Relaxed structures from a DFT study of interstitial H near the interface of Si3N4 on the polar faces of Al0.25Ga0.75N

They can include metastable forms and reference structures, such as a clean host or a free molecule. Learned potentials proposed many of the starting structures, and made any amorphous part.

A periodic cell (Al20Ga55H22N146Si50, charge -1), relaxed in r2SCAN:
293
Lattice="11.4786 0 0 -0.4415 11.4701 0 -0.3003 -0.2072 23.7841" pbc="T T T"
H 7.248 10.332 0.015
N 10.195 1.199 0.476
N 0.045 6.625 0.525
N 9.172 4.405 0.676
N 6.988 1.98 0.78
N 3.828 2.713 0.826
N 0.75 3.519 0.826
N 6.085 5.027 0.76
N 2.123 8.898 0.827
N 10.56 9.679 0.806
N 4.303 11.079 0.775
N 1.633 0.416 0.939
N 3.1 5.805 0.937
N 8.3 7.369 0.906
N 5.24 8.042 0.899
N 7.463 10.424 0.998
Ga 8.741 2.496 1.234
Al 0.402 1.679 1.345
Ga 10.139 7.852 1.311
Al 9.245 10.967 1.3
Ga 6.531 0.279 1.419
Ga 3.358 0.893 1.426
Ga 5.684 3.189 1.385
Ga 2.576 4.096 1.442
Ga 10.952 4.87 1.385
Ga 7.832 5.57 1.432
Al 4.761 6.269 1.438
Ga 1.788 7.048 1.359
Al 0.837 10.187 1.399
Ga 6.984 8.632 1.528
Ga 3.899 9.33 1.485
N 8.787 2.516 3.244
N 9.224 10.937 3.219
N 0.355 1.756 3.26
N 5.658 3.323 3.346
N 10.963 4.846 3.299
N 10.1 7.841 3.275
N 0.858 10.075 3.31
N 6.523 0.208 3.365
N 3.488 0.955 3.373
N 2.573 4.057 3.392
N 7.821 5.548 3.356
N 4.821 6.331 3.361
N 1.733 7.113 3.358
N 6.944 8.614 3.438
N 3.893 9.32 3.41
Ga 1.681 0.445 3.908
Ga 10.094 1.242 3.93
Ga 6.993 2.016 3.922
Ga 9.199 4.288 3.939
Al 3.038 5.83 3.914
Ga 10.543 9.648 3.916
Ga 3.899 2.755 3.978
Ga 0.803 3.519 3.955
Al 6.083 5.058 3.963
Ga -0.035 6.61 3.978
Ga 8.329 7.344 3.963
Al 5.212 8.079 4.005
Al 2.134 8.856 3.986
Ga 7.452 10.435 3.958
Ga 4.339 11.144 4.026
N 6.101 5.045 5.847
N 2.994 5.846 5.839
N 1.69 0.461 5.879
N 10.093 1.229 5.88
N 6.982 1.96 5.891
N 3.891 2.752 5.919
N 0.772 3.547 5.907
N 9.249 4.304 5.888
N -0.033 6.562 5.928
N 8.331 7.363 5.899
N 5.186 8.132 5.883
N 2.161 8.854 5.886
N 10.531 9.653 5.865
N 7.417 10.458 5.909
N 4.365 11.131 5.976
Al 6.543 0.215 6.525
Ga 0.382 1.74 6.547
Ga 8.758 2.502 6.501
Ga 5.664 3.261 6.528
Ga 2.567 4.053 6.518
Al 10.981 4.805 6.511
Ga 7.868 5.561 6.487
Ga 4.769 6.323 6.513
Al 1.718 7.098 6.486
Ga 10.109 7.876 6.522
Ga 6.971 8.647 6.498
Al 3.888 9.369 6.521
Ga 0.826 10.146 6.541
Ga 9.207 10.917 6.532
Ga 3.449 0.965 6.559
N 6.533 0.221 8.425
N 8.755 2.507 8.438
N 10.992 4.797 8.402
N 7.819 5.558 8.419
N 1.724 7.101 8.373
N 6.937 8.631 8.439
N 3.916 9.334 8.408
N 3.418 1.002 8.518
N 0.415 1.704 8.51
N 5.625 3.288 8.482
N 2.611 4.009 8.476
N 4.822 6.32 8.469
N 10.1 7.914 8.459
N 0.839 10.191 8.505
N 9.207 10.916 8.478
Ga 9.198 4.319 9.013
Al 6.1 5.036 9.048
Ga -0.042 6.61 9.02
Ga 8.309 7.365 9.008
Al 5.214 8.096 9.031
Ga 10.085 1.237 9.097
Ga 6.979 2.003 9.086
Al 3.895 2.756 9.106
Ga 0.839 3.52 9.127
Ga 3.015 5.818 9.092
Ga 2.146 8.865 9.119
Ga 7.424 10.414 9.084
Ga 4.308 11.139 9.073
Al 1.709 0.452 9.162
Ga 10.554 9.697 9.188
N 9.194 4.327 10.927
N 6.118 5.005 10.938
N -0.02 6.655 10.937
N 8.333 7.388 10.912
N 5.2 8.094 10.915
N 10.065 1.3 11.03
N 7.045 1.994 11.049
N 3.902 2.759 11.002
N 2.959 5.845 11.035
N 7.428 10.419 11.039
N 4.267 11.057 11.009
N 1.666 0.448 11.068
N 0.816 3.502 11.118
N 2.169 8.819 11.08
N 10.544 9.756 11.191
Ga 10.968 4.878 11.517
Ga 6.468 0.181 11.6
Al 0.348 1.709 11.64
Al 8.796 2.592 11.556
Ga 5.668 3.227 11.633
Ga 7.854 5.626 11.568
Ga 4.776 6.278 11.564
Ga 10.089 7.907 11.6
Ga 6.975 8.605 11.561
Al 3.916 9.279 11.611
Ga 3.447 0.959 11.722
Al 1.665 7.082 11.679
Ga 2.604 4.056 11.788
Ga 9.133 11.031 11.761
Ga 0.915 10.123 11.905
H 0.225 1.515 13.21
H 3.56 1.054 13.285
N 8.998 2.968 13.35
N 6.157 0.071 13.435
N 10.794 5.233 13.427
N 6.965 8.287 13.444
N 8.062 5.77 13.476
N 4.994 6.124 13.461
N 1.389 7.167 13.544
N 9.972 7.827 13.49
N 4.035 8.728 13.555
N 5.624 3.163 13.728
N 2.968 4.263 13.653
N 9.094 -0.002 13.77
N 1.464 9.843 13.818
H 6.589 3.468 13.911
H -0.018 4.561 13.867
Si 9.163 4.588 13.912
Si 8.378 7.413 14
Si 5.466 7.641 14.042
H 4.247 9.657 13.957
Si -0.221 6.861 14.109
Si 4.563 4.653 14.213
H 0.436 2.668 14.301
Si 2.334 8.396 14.317
H 9.403 10.979 14.341
Si 5.768 1.409 14.515
Si 8.927 1.74 14.523
Si 7.033 11.204 14.483
N 0.534 3.46 14.949
N 7.395 1.413 15.145
Si 2.182 3.862 15.116
Si 0.998 10.722 15.186
N 1.365 0.95 15.425
N 10.65 10.658 15.532
H 2.66 11.046 15.482
N 9.216 4.359 15.578
N 3.361 2.667 15.683
N 5.669 7.688 15.75
N 8.447 7.82 15.713
N 4.913 0.647 15.834
N 10.08 1.883 15.786
N 6.668 10.198 15.796
N 4.714 4.789 15.94
N -0.383 6.794 15.864
Si 10.625 3.489 16.009
N 2.78 8.094 16.007
Si 3.021 1.046 16.051
Si -0.171 0.808 16.159
H 9.038 5.147 16.184
N 1.968 5.248 16.236
Si 7.038 8.593 16.295
Si 9.793 7.569 16.747
Si 4.346 7.965 16.74
Si 4.528 3.273 16.818
N 1.193 10.009 16.823
Si 5.345 10.925 16.768
H 6.48 2.133 17.001
Si 3.464 5.36 17.047
Si 0.518 5.756 16.99
Si -0.449 10.188 17.133
N 4.245 9.637 17.342
Si 2.494 9.221 17.447
N 11.08 4.209 17.463
N 5.753 2.439 17.651
H 6.807 6.036 17.695
N 2.677 1.259 17.763
N 10.228 8.905 17.798
N -0.211 0.301 17.88
N 9.397 6.412 17.941
N 4.06 6.694 17.929
N 3.482 3.959 18.032
N 7.072 8.765 18.012
N 6.9 0.138 18.067
H 2.103 0.531 18.164
N 0.604 6.75 18.435
H 8.766 2.127 18.473
Si 7.927 5.978 18.648
Si 2.675 2.663 18.748
Si 7.381 10.349 18.757
Si 10.063 3.874 18.902
Si 5.939 1.283 19.03
N 9.627 2.199 19.012
N 8.354 4.42 19.205
Si 10.571 6.497 19.217
N 2.134 8.841 19.198
Si 10.343 0.67 19.293
N 8.972 10.648 19.416
Si 10.108 9.279 19.503
Si 6.496 8.112 19.567
Si 4.271 6.271 19.651
N 4.997 -0.07 19.828
N 1.298 2.992 19.796
Si 1.614 7.261 19.779
N 10.938 4.963 19.925
N 3.801 2.294 19.982
N 5.42 4.897 20.016
N 2.565 5.842 20.108
N 7.498 6.854 20.101
N 4.889 7.912 20.12
N 9.91 7.749 20.178
N 6.636 9.733 20.186
N 6.397 2.469 20.277
Si 7.105 4.037 20.297
N 2.147 0.301 20.371
Si 1.137 4.627 20.441
Si 1.723 10.047 20.436
N -0.022 9.867 20.459
Si 3.779 0.734 20.648
Si 4.883 3.367 20.605
Si 4.787 9.729 20.661
Si 1.128 1.581 20.896
N 10.987 0.922 21.011
H -0.381 10.686 20.966
Si 8.698 7.359 21.318
N 0.72 7.358 21.413
H 0.182 8.225 21.374
N 3.144 9.865 21.541
Si 7.267 10.076 21.776
N 8.368 0.268 22.026
N 7.343 4.33 22.038
N 0.783 4.813 22.165
N 9.552 6.016 22.212
N 8.211 8.727 22.185
N 4.072 0.936 22.332
N 4.496 3.65 22.265
N 5.537 10.134 22.275
H 7.562 0.812 22.354
Si 9.807 1.249 22.369
N 1.665 2.285 22.387
N 10.102 3.03 22.377
H 5.46 6.144 22.391
Si -0.153 6.228 22.479
Si 8.955 4.4 22.683
Si 5.756 4.753 22.786
Si 4.053 10.822 22.807
Si 3.418 2.408 22.886
Si 0.37 3.341 22.883
H 1.901 8.672 23.589
H 10.206 9.449 23.566
H 7.943 7.33 23.679
H 4.969 7.896 23.662

A periodic cell (Al20Ga55H22N146Si50, charge +1), relaxed in r2SCAN:
293
Lattice="11.4786 0 0 -0.4415 11.4701 0 -0.3003 -0.2072 23.7841" pbc="T T T"
H 7.264 10.33 0.018
N 10.197 1.202 0.473
N 0.042 6.634 0.539
N 9.174 4.41 0.68
N 6.989 1.985 0.782
N 3.831 2.716 0.839
N 0.748 3.524 0.842
N 6.087 5.03 0.768
N 2.127 8.901 0.835
N 10.564 9.684 0.814
N 4.303 11.085 0.777
N 1.637 0.42 0.945
N 3.101 5.807 0.942
N 8.303 7.373 0.914
N 5.243 8.046 0.905
N 7.467 10.428 1.002
Ga 8.741 2.501 1.238
Ga 10.14 7.861 1.323
Al 9.25 10.97 1.305
Ga 6.536 0.283 1.422
Ga 3.359 0.896 1.44
Al 0.405 1.681 1.353
Ga 5.687 3.192 1.397
Ga 10.95 4.876 1.399
Ga 7.835 5.575 1.441
Al 4.762 6.273 1.446
Ga 1.792 7.052 1.368
Al 0.841 10.191 1.406
Ga 2.578 4.101 1.456
Ga 6.987 8.635 1.534
Ga 3.902 9.334 1.49
N 8.792 2.521 3.247
N 9.231 10.942 3.225
N 0.361 1.759 3.271
N 10.966 4.851 3.311
N 10.106 7.845 3.283
N 0.865 10.081 3.319
N 6.529 0.211 3.371
N 3.493 0.96 3.388
N 5.663 3.326 3.357
N 2.579 4.061 3.405
N 7.827 5.55 3.364
N 4.826 6.333 3.367
N 1.739 7.116 3.367
N 6.951 8.617 3.443
N 3.9 9.326 3.417
Ga 1.685 0.449 3.913
Ga 10.098 1.248 3.93
Ga 7.001 2.02 3.922
Ga 9.204 4.291 3.946
Al 3.045 5.835 3.919
Ga 10.55 9.651 3.916
Ga 3.905 2.76 3.985
Ga 0.806 3.524 3.959
Al 6.09 5.063 3.968
Ga -0.029 6.614 3.985
Ga 8.337 7.346 3.964
Al 5.22 8.082 4.003
Al 2.14 8.859 3.987
Ga 7.459 10.437 3.957
Ga 4.346 11.148 4.029
N 3.004 5.852 5.849
N 1.698 0.466 5.896
N 10.1 1.237 5.885
N 6.993 1.966 5.897
N 3.9 2.759 5.935
N 0.78 3.552 5.918
N 9.257 4.305 5.899
N 6.111 5.051 5.857
N -0.025 6.564 5.939
N 8.344 7.363 5.902
N 5.196 8.133 5.883
N 2.17 8.856 5.891
N 10.544 9.653 5.868
N 7.43 10.46 5.912
N 4.372 11.137 5.991
Al 6.559 0.222 6.513
Ga 0.384 1.748 6.541
Ga 8.765 2.506 6.506
Ga 5.679 3.269 6.523
Ga 2.572 4.063 6.513
Al 10.986 4.81 6.515
Ga 7.88 5.565 6.49
Ga 4.78 6.327 6.513
Al 1.725 7.102 6.487
Ga 10.118 7.877 6.522
Ga 6.984 8.643 6.483
Al 3.898 9.365 6.508
Ga 0.837 10.143 6.533
Ga 9.225 10.921 6.517
Ga 3.456 0.975 6.552
N 6.555 0.223 8.424
N 10.999 4.798 8.415
N 7.835 5.561 8.429
N 1.733 7.107 8.381
N 6.954 8.622 8.426
N 3.93 9.329 8.402
N 0.416 1.714 8.518
N 8.757 2.508 8.456
N 5.644 3.297 8.491
N 2.616 4.021 8.484
N 4.835 6.325 8.478
N 10.113 7.914 8.468
N 0.856 10.189 8.513
N 9.241 10.922 8.467
N 3.426 1.018 8.55
Ga 9.206 4.321 9.021
Al 6.119 5.047 9.049
Ga -0.033 6.61 9.023
Ga 8.322 7.365 9.013
Al 5.237 8.1 9.025
Ga 7.462 10.396 9.029
Ga 4.333 11.124 9
Al 1.692 0.453 9.12
Ga 10.088 1.241 9.093
Ga 6.983 2.008 9.09
Al 3.916 2.796 9.076
Ga 0.845 3.528 9.122
Ga 3.027 5.83 9.085
Ga 2.167 8.863 9.116
Ga 10.569 9.69 9.177
N 9.199 4.317 10.946
N 6.135 5.017 10.944
N -0.007 6.647 10.949
N 8.351 7.39 10.922
N 5.228 8.115 10.915
N 10.074 1.301 11.044
N 3.925 2.793 11.022
N 2.975 5.85 11.037
N 7.492 10.396 10.964
N 4.272 11.065 10.967
N 1.679 0.455 11.081
N 7.031 1.979 11.086
N 0.827 3.5 11.13
N 2.207 8.816 11.088
N 10.58 9.755 11.21
Ga 3.481 0.979 11.35
Ga 6.528 0.136 11.507
Ga 10.969 4.873 11.521
Ga 4.796 6.303 11.541
Al 0.346 1.722 11.649
Al 8.789 2.584 11.566
Ga 7.871 5.634 11.581
Ga 10.102 7.9 11.605
Ga 6.999 8.621 11.581
Al 3.961 9.279 11.64
Ga 5.702 3.268 11.688
Al 1.678 7.079 11.677
Ga 9.147 11.022 11.72
Ga 2.594 4.085 11.785
Ga 0.954 10.098 11.88
H 0.237 1.495 13.222
N 5.76 10.823 13.177
N 8.918 2.939 13.37
N 4.967 6.191 13.438
H 4.444 1.242 13.452
N 10.799 5.171 13.457
N 8.076 5.751 13.498
N 9.994 7.794 13.497
N 7.002 8.253 13.456
H 4.841 11.133 13.465
N 1.385 7.133 13.55
N 4.019 8.677 13.585
N 2.959 4.268 13.663
N 8.923 -0.008 13.809
N 5.606 3.386 13.755
N 1.584 9.826 13.82
H -0.008 4.506 13.865
Si 9.147 4.547 13.929
H 6.568 3.655 13.976
Si 8.398 7.394 14.017
H 4.165 9.577 14.048
Si -0.219 6.818 14.12
Si 5.493 7.664 14.051
Si 4.544 4.77 14.207
H 0.449 2.61 14.301
Si 2.365 8.312 14.333
H 9.224 10.966 14.345
Si 6.836 11.113 14.435
Si 8.721 1.693 14.504
Si 5.248 1.728 14.655
N 7.017 1.348 14.86
N 0.565 3.325 15.033
Si 2.187 3.871 15.11
Si 0.895 10.602 15.109
N 1.522 0.81 15.374
N 10.667 10.633 15.518
N 3.566 2.624 15.629
N 9.181 4.305 15.599
N 10.007 1.81 15.727
N 8.464 7.849 15.722
N 4.629 0.392 15.843
N 5.684 7.664 15.763
N 6.583 10.191 15.825
N 4.665 4.861 15.949
N -0.389 6.766 15.87
Si 10.58 3.418 16.024
N 2.792 8.023 16.025
Si -0.158 0.798 16.102
Si 3.013 1.11 16.199
H 9.05 5.114 16.194
N 1.932 5.203 16.245
Si 7.038 8.592 16.306
Si 9.807 7.576 16.754
Si 4.366 7.916 16.765
N 1.291 10.034 16.754
Si 5.262 10.84 16.821
Si 4.584 3.381 16.875
H 6.491 2.101 16.975
Si 0.474 5.713 17.007
Si 3.412 5.402 17.062
Si -0.368 10.199 17.147
N 4.239 9.546 17.417
N 11.049 4.175 17.464
Si 2.499 9.153 17.467
N 5.742 2.397 17.598
H 6.808 6.046 17.693
N -0.168 0.323 17.84
N 2.51 1.399 17.788
N 10.309 8.911 17.792
N 9.398 6.424 17.944
N 6.857 0.13 18.048
N 3.476 3.984 18.025
N 4.037 6.691 17.969
N 7.086 8.765 18.019
H 1.813 0.739 18.114
N 0.605 6.719 18.436
H 8.696 2.132 18.587
Si 7.925 5.988 18.65
Si 7.373 10.357 18.747
Si 2.659 2.741 18.814
Si 10.045 3.874 18.912
Si 5.918 1.273 19.041
N 9.626 2.196 18.989
N 8.343 4.421 19.195
Si 10.565 6.499 19.229
N 2.09 8.837 19.194
Si 10.352 0.679 19.281
N 8.98 10.663 19.362
Si 10.112 9.288 19.497
Si 6.501 8.12 19.582
Si 4.269 6.275 19.693
N 4.975 -0.068 19.813
N 1.299 3.029 19.842
Si 1.598 7.255 19.794
N 10.921 4.963 19.932
N 3.833 2.291 19.954
N 5.415 4.893 20.014
N 2.559 5.846 20.132
N 7.497 6.854 20.105
N 4.892 7.917 20.136
N 9.899 7.763 20.169
N 6.636 9.75 20.181
N 6.406 2.474 20.251
Si 7.106 4.05 20.304
N 2.134 0.32 20.361
Si 1.711 10.062 20.436
Si 1.115 4.652 20.482
N -0.033 9.887 20.454
Si 4.895 3.363 20.624
Si 3.766 0.734 20.65
Si 4.779 9.73 20.666
Si 1.12 1.589 20.921
N 10.982 0.931 20.999
H -0.397 10.696 20.974
Si 8.696 7.37 21.326
N 0.702 7.361 21.412
H 0.163 8.226 21.369
N 3.133 9.881 21.529
Si 7.259 10.091 21.779
N 8.363 0.282 22.014
N 7.342 4.329 22.04
N 0.769 4.827 22.191
N 9.546 6.028 22.217
N 8.208 8.744 22.177
H 7.557 0.829 22.342
N 4.066 0.945 22.327
N 4.497 3.647 22.271
N 5.526 10.146 22.266
Si 9.801 1.256 22.378
N 1.661 2.292 22.404
N 10.103 3.035 22.379
H 5.457 6.141 22.391
Si -0.165 6.242 22.507
Si 8.954 4.406 22.691
Si 5.756 4.754 22.801
Si 4.046 10.831 22.813
Si 3.416 2.411 22.905
Si 0.363 3.348 22.903
H 1.903 8.674 23.598
H 10.213 9.454 23.573
H 7.946 7.324 23.686
H 4.97 7.898 23.668

A periodic cell (Al20Ga55H22N146Si50, net moment 1 μB), relaxed in r2SCAN:
293
Lattice="11.4786 0 0 -0.4415 11.4701 0 -0.3003 -0.2072 23.7841" pbc="T T T"
H 7.249 10.329 0.019
N 10.197 1.196 0.477
N 0.046 6.625 0.527
N 9.173 4.401 0.676
N 6.99 1.977 0.775
N 3.834 2.712 0.826
N 0.752 3.517 0.83
N 6.087 5.023 0.755
N 2.125 8.897 0.83
N 10.561 9.678 0.81
N 4.304 11.078 0.775
N 1.635 0.415 0.936
N 3.102 5.803 0.933
N 8.302 7.367 0.909
N 5.243 8.04 0.9
N 7.464 10.421 1.001
Ga 8.74 2.495 1.24
Ga 10.14 7.853 1.317
Al 9.247 10.964 1.306
Ga 6.534 0.278 1.424
Ga 3.358 0.892 1.431
Al 0.405 1.676 1.351
Ga 5.689 3.186 1.391
Ga 2.58 4.096 1.446
Ga 10.953 4.869 1.389
Ga 7.833 5.569 1.434
Al 4.763 6.267 1.439
Ga 1.792 7.047 1.363
Al 0.838 10.186 1.402
Ga 6.986 8.629 1.534
Ga 3.9 9.327 1.488
N 8.787 2.515 3.246
N 9.224 10.937 3.223
N 0.356 1.755 3.264
N 5.66 3.322 3.348
N 10.963 4.846 3.301
N 10.101 7.841 3.279
N 0.859 10.076 3.313
N 6.524 0.208 3.368
N 3.489 0.955 3.376
N 2.575 4.057 3.394
N 7.822 5.547 3.357
N 4.822 6.329 3.361
N 1.735 7.112 3.36
N 6.945 8.613 3.442
N 3.895 9.32 3.412
Ga 1.682 0.445 3.911
Ga 10.095 1.241 3.933
Ga 6.994 2.015 3.927
Ga 9.2 4.288 3.941
Al 3.04 5.83 3.916
Ga 10.544 9.648 3.918
Ga 3.9 2.755 3.98
Ga 0.803 3.519 3.956
Al 6.084 5.058 3.965
Ga -0.034 6.61 3.98
Ga 8.33 7.343 3.965
Al 5.213 8.079 4.006
Al 2.135 8.856 3.987
Ga 7.453 10.434 3.961
Ga 4.34 11.144 4.028
N 6.102 5.046 5.85
N 2.995 5.847 5.841
N 1.69 0.463 5.883
N 10.093 1.23 5.884
N 6.983 1.961 5.896
N 3.892 2.753 5.922
N 0.772 3.548 5.91
N 9.249 4.304 5.891
N -0.033 6.562 5.93
N 8.331 7.364 5.901
N 5.187 8.133 5.886
N 2.161 8.855 5.888
N 10.531 9.654 5.869
N 7.417 10.459 5.912
N 4.365 11.132 5.978
Al 6.543 0.216 6.525
Ga 0.382 1.742 6.546
Ga 8.758 2.503 6.502
Ga 5.665 3.263 6.528
Ga 2.567 4.055 6.516
Al 10.98 4.807 6.511
Ga 7.869 5.562 6.487
Ga 4.77 6.324 6.511
Al 1.718 7.099 6.484
Ga 10.109 7.877 6.521
Ga 6.972 8.647 6.497
Al 3.889 9.37 6.519
Ga 0.827 10.147 6.539
Ga 9.206 10.918 6.533
Ga 3.45 0.966 6.557
N 6.531 0.222 8.429
N 8.753 2.51 8.443
N 10.989 4.799 8.406
N 7.82 5.561 8.422
N 1.723 7.103 8.373
N 6.938 8.633 8.442
N 3.916 9.337 8.41
N 3.418 1.005 8.519
N 0.413 1.707 8.514
N 5.627 3.29 8.486
N 2.609 4.012 8.476
N 4.822 6.323 8.47
N 10.1 7.916 8.461
N 0.839 10.195 8.509
N 9.205 10.919 8.483
Ga 9.196 4.321 9.013
Al 6.101 5.04 9.042
Ga -0.043 6.612 9.018
Ga 8.31 7.368 9.006
Al 5.216 8.097 9.026
Ga 10.084 1.241 9.094
Ga 6.978 2.003 9.084
Al 3.893 2.76 9.097
Ga 0.837 3.523 9.121
Ga 3.015 5.821 9.085
Ga 2.146 8.866 9.108
Ga 7.421 10.416 9.08
Ga 4.306 11.142 9.067
Al 1.71 0.458 9.157
Ga 10.553 9.698 9.179
N 9.191 4.329 10.933
N 6.12 5.012 10.937
N -0.021 6.658 10.939
N 8.335 7.393 10.914
N 5.202 8.097 10.915
N 10.063 1.305 11.033
N 3.899 2.767 10.997
N 2.958 5.852 11.033
N 7.42 10.423 11.044
N 4.261 11.06 11.011
N 1.671 0.459 11.072
N 7.039 1.99 11.059
N 0.814 3.505 11.119
N 2.169 8.821 11.077
N 10.546 9.761 11.194
Ga 10.966 4.88 11.512
Ga 6.457 0.18 11.598
Al 0.345 1.715 11.637
Al 8.791 2.594 11.557
Ga 5.666 3.237 11.609
Ga 7.856 5.631 11.567
Ga 4.775 6.283 11.554
Ga 10.091 7.911 11.597
Ga 6.977 8.607 11.559
Al 3.916 9.279 11.599
Ga 3.453 0.971 11.715
Al 1.664 7.085 11.673
Ga 9.129 11.036 11.742
Ga 2.6 4.063 11.773
Ga 0.922 10.131 11.868
H 0.214 1.517 13.209
H 3.613 1.093 13.283
N 6.112 0.059 13.45
N 8.978 2.969 13.359
N 10.791 5.232 13.431
N 6.97 8.3 13.45
N 8.062 5.78 13.481
N 4.996 6.13 13.456
N 1.388 7.178 13.544
N 9.979 7.834 13.492
N 2.959 4.277 13.645
N 4.037 8.726 13.554
N 5.614 3.169 13.724
N 9.054 0.008 13.777
N 1.494 9.855 13.82
H 6.579 3.478 13.908
H -0.023 4.558 13.861
Si 9.157 4.592 13.915
H 4.252 9.658 13.944
Si 8.385 7.421 14
Si 5.474 7.642 14.039
Si -0.22 6.861 14.109
Si 4.553 4.666 14.202
H 0.426 2.66 14.29
Si 2.35 8.389 14.317
H 9.349 10.973 14.334
Si 5.75 1.431 14.469
Si 8.898 1.743 14.528
Si 7 11.198 14.49
N 0.527 3.438 14.956
N 7.352 1.417 15.145
Si 2.165 3.883 15.099
Si 0.869 10.678 15.132
N 1.334 0.902 15.397
H 2.857 11.204 15.355
N 9.209 4.356 15.582
N 10.61 10.633 15.559
N 3.337 2.673 15.666
N 5.679 7.68 15.75
N 8.461 7.828 15.717
N 10.057 1.874 15.794
N 6.662 10.19 15.805
N 4.912 0.663 15.906
N 4.704 4.786 15.933
N -0.378 6.795 15.864
Si 10.616 3.484 16.011
N 2.789 8.089 16.008
Si 2.928 1.097 16.072
Si -0.206 0.796 16.179
H 9.038 5.146 16.188
N 1.962 5.249 16.231
Si 7.048 8.581 16.299
Si 4.356 7.949 16.741
Si 4.503 3.279 16.8
Si 9.807 7.572 16.752
N 1.237 10.044 16.767
Si 5.382 10.879 16.829
H 6.504 2.144 16.989
Si 3.455 5.365 17.045
Si 0.513 5.752 16.994
Si -0.409 10.185 17.161
N 4.255 9.623 17.344
Si 2.501 9.215 17.435
N 11.08 4.203 17.463
N 5.704 2.358 17.589
H 6.817 6.04 17.688
N 2.609 1.29 17.762
N 10.278 8.896 17.814
N -0.197 0.297 17.889
N 9.405 6.417 17.943
N 4.061 6.69 17.929
N 3.479 3.96 18.024
N 7.08 8.764 18.015
N 6.913 0.128 18.083
H 2.054 0.561 18.183
N 0.61 6.74 18.436
H 8.763 2.12 18.498
Si 7.934 5.978 18.644
Si 2.668 2.68 18.763
Si 7.4 10.339 18.776
Si 10.067 3.87 18.905
Si 5.921 1.263 19.037
N 9.639 2.193 19.012
N 8.357 4.414 19.19
Si 10.576 6.494 19.224
N 2.122 8.849 19.178
Si 10.351 0.667 19.313
N 8.987 10.641 19.419
Si 10.121 9.272 19.519
Si 6.503 8.105 19.575
Si 4.275 6.266 19.656
N 4.992 -0.086 19.817
N 1.31 2.999 19.815
Si 1.616 7.26 19.777
N 3.831 2.273 19.947
N 10.941 4.958 19.927
N 5.424 4.892 19.999
N 2.571 5.843 20.107
N 7.503 6.844 20.101
N 4.891 7.909 20.117
N 6.405 2.472 20.235
N 9.911 7.744 20.183
N 6.643 9.725 20.193
Si 7.113 4.039 20.292
N 2.147 0.303 20.363
Si 1.727 10.048 20.435
Si 1.137 4.632 20.455
N -0.015 9.865 20.47
Si 3.78 0.724 20.647
Si 4.889 3.363 20.593
Si 4.788 9.716 20.668
Si 1.131 1.579 20.909
N 10.993 0.917 21.017
H -0.375 10.679 20.986
Si 8.701 7.35 21.326
N 0.724 7.352 21.407
H 0.188 8.22 21.375
N 3.145 9.864 21.534
Si 7.269 10.07 21.787
N 8.371 0.263 22.027
N 7.347 4.317 22.03
N 0.786 4.813 22.172
N 9.555 6.008 22.212
N 8.213 8.72 22.187
N 4.078 0.934 22.325
N 4.501 3.64 22.25
N 5.535 10.13 22.273
H 7.569 0.801 22.379
Si 9.809 1.244 22.384
N 1.672 2.283 22.392
N 10.108 3.025 22.377
H 5.465 6.132 22.379
Si -0.15 6.227 22.489
Si 8.959 4.392 22.685
Si 5.76 4.744 22.786
Si 4.053 10.82 22.812
Si 3.424 2.404 22.89
Si 0.374 3.339 22.89
H 1.902 8.67 23.592
H 10.208 9.448 23.57
H 7.944 7.328 23.683
H 4.972 7.894 23.663
